Relaxed crystal structures

Li2HfSe3 (C2/m), relaxed in r2SCAN:
{"group": "C2/m", "cell": {"a": 6.683, "b": 11.565, "c": 6.754, "beta": 109.34}, "sites": [["Li", "2a", 0, 0, 0], ["Li", "4h", 0, 0.1678, 0.5], ["Li", "2d", 0, 0.5, 0.5], ["Hf", "4g", 0, 0.3332, 0], ["Se", "4i", 0.266, 0, 0.7566], ["Se", "8j", 0.2533, 0.1729, 0.2403]]}

RbLiHfSe3 (Cmcm), relaxed in r2SCAN:
{"group": "Cmcm", "cell": {"a": 3.946, "b": 15.069, "c": 10.395}, "sites": [["Rb", "4c", 0, 0.7404, 0.25], ["Li", "4c", 0, 0.459, 0.25], ["Hf", "4a", 0, 0, 0], ["Se", "4c", 0, 0.0534, 0.25], ["Se", "8f", 0, 0.3812, 0.0435]]}

RbLiHfTe3 (Cmcm), relaxed in r2SCAN:
{"group": "Cmcm", "cell": {"a": 4.233, "b": 16.105, "c": 11.175}, "sites": [["Rb", "4c", 0, 0.7457, 0.25], ["Li", "4c", 0, 0.4612, 0.25], ["Hf", "4a", 0, 0, 0], ["Te", "4c", 0, 0.06, 0.25], ["Te", "8f", 0, 0.3784, 0.0431]]}

CsLiHfTe3 (Cmcm), relaxed in r2SCAN:
{"group": "Cmcm", "cell": {"a": 4.247, "b": 16.91, "c": 11.214}, "sites": [["Cs", "4c", 0, 0.7442, 0.25], ["Li", "4c", 0, 0.4615, 0.25], ["Hf", "4a", 0, 0, 0], ["Te", "4c", 0, 0.0555, 0.25], ["Te", "8f", 0, 0.3843, 0.0422]]}

LiLuHfTe4 (P2/m), relaxed in r2SCAN:
{"group": "P2/m", "cell": {"a": 7.179, "b": 4.134, "c": 7.06, "beta": 89.04}, "sites": [["Hf", "1a", 0, 0, 0], ["Lu", "1e", 0.5, 0.5, 0], ["Li", "1h", 0.5, 0.5, 0.5], ["Te", "2n", 0.153, 0.5, 0.2413], ["Te", "2m", 0.3268, 0, 0.7487]]}

LiTlHfTe3 (Cmcm), relaxed in r2SCAN:
{"group": "Cmcm", "cell": {"a": 4.175, "b": 15.201, "c": 11.175}, "sites": [["Tl", "4c", 0, 0.7387, 0.25], ["Li", "4c", 0, 0.4537, 0.25], ["Hf", "4a", 0, 0, 0], ["Te", "4c", 0, 0.0628, 0.25], ["Te", "8f", 0, 0.3694, 0.0409]]}

Li4HfTe4 (P2/m), relaxed in r2SCAN:
{"group": "P2/m", "cell": {"a": 8.036, "b": 4.344, "c": 7.039, "beta": 82.71}, "sites": [["Hf", "1a", 0, 0, 0], ["Te", "2n", 0.1576, 0.5, 0.2009], ["Te", "2m", 0.7054, 0, 0.2761], ["Li", "2n", 0.1535, 0.5, 0.6003], ["Li", "2m", 0.6359, 0, 0.6882]]}

KLiHfTe3 (Cmcm), relaxed in r2SCAN:
{"group": "Cmcm", "cell": {"a": 4.214, "b": 15.515, "c": 11.137}, "sites": [["K", "4c", 0, 0.747, 0.25], ["Li", "4c", 0, 0.4619, 0.25], ["Hf", "4a", 0, 0, 0], ["Te", "4c", 0, 0.0648, 0.25], ["Te", "8f", 0, 0.3737, 0.0448]]}

KLiHfTe3 (Pnma), relaxed in r2SCAN:
{"group": "Pnma", "cell": {"a": 15.702, "b": 4.243, "c": 11.431}, "sites": [["K", "4c", 0.2282, 0.75, 0.5351], ["Li", "4c", 0.9864, 0.75, 0.4089], ["Hf", "4c", 0.987, 0.25, 0.1692], ["Te", "4c", 0.0932, 0.75, 0.0663], ["Te", "4c", 0.8687, 0.75, 0.2347], ["Te", "4c", 0.0901, 0.25, 0.3695]]}

KLiHfTe3 (P21/m), relaxed in r2SCAN:
{"group": "P2_1/m", "cell": {"a": 9.36, "b": 4.242, "c": 11.425, "beta": 122.35}, "sites": [["K", "2e", 0.4559, 0.75, 0.7401], ["Li", "2e", 0.9774, 0.75, 0.4002], ["Hf", "2e", 0.9794, 0.25, 0.1601], ["Te", "2e", 0.1886, 0.75, 0.1473], ["Te", "2e", 0.7459, 0.75, 0.1244], ["Te", "2e", 0.1832, 0.25, 0.4505]]}

RbLiHfTe3 (Pnma), relaxed in r2SCAN:
{"group": "Pnma", "cell": {"a": 16.372, "b": 4.263, "c": 11.472}, "sites": [["Rb", "4c", 0.2299, 0.75, 0.5352], ["Li", "4c", 0.9864, 0.75, 0.4088], ["Hf", "4c", 0.987, 0.25, 0.1682], ["Te", "4c", 0.0888, 0.75, 0.067], ["Te", "4c", 0.8739, 0.75, 0.2334], ["Te", "4c", 0.0853, 0.25, 0.3683]]}

RbLiHfTe3 (P21/m), relaxed in r2SCAN:
{"group": "P2_1/m", "cell": {"a": 9.616, "b": 4.262, "c": 11.475, "beta": 121.31}, "sites": [["Rb", "2e", 0.4591, 0.75, 0.7371], ["Li", "2e", 0.9751, 0.75, 0.3984], ["Hf", "2e", 0.9767, 0.25, 0.1581], ["Te", "2e", 0.1789, 0.75, 0.1439], ["Te", "2e", 0.7525, 0.75, 0.1264], ["Te", "2e", 0.1723, 0.25, 0.4439]]}
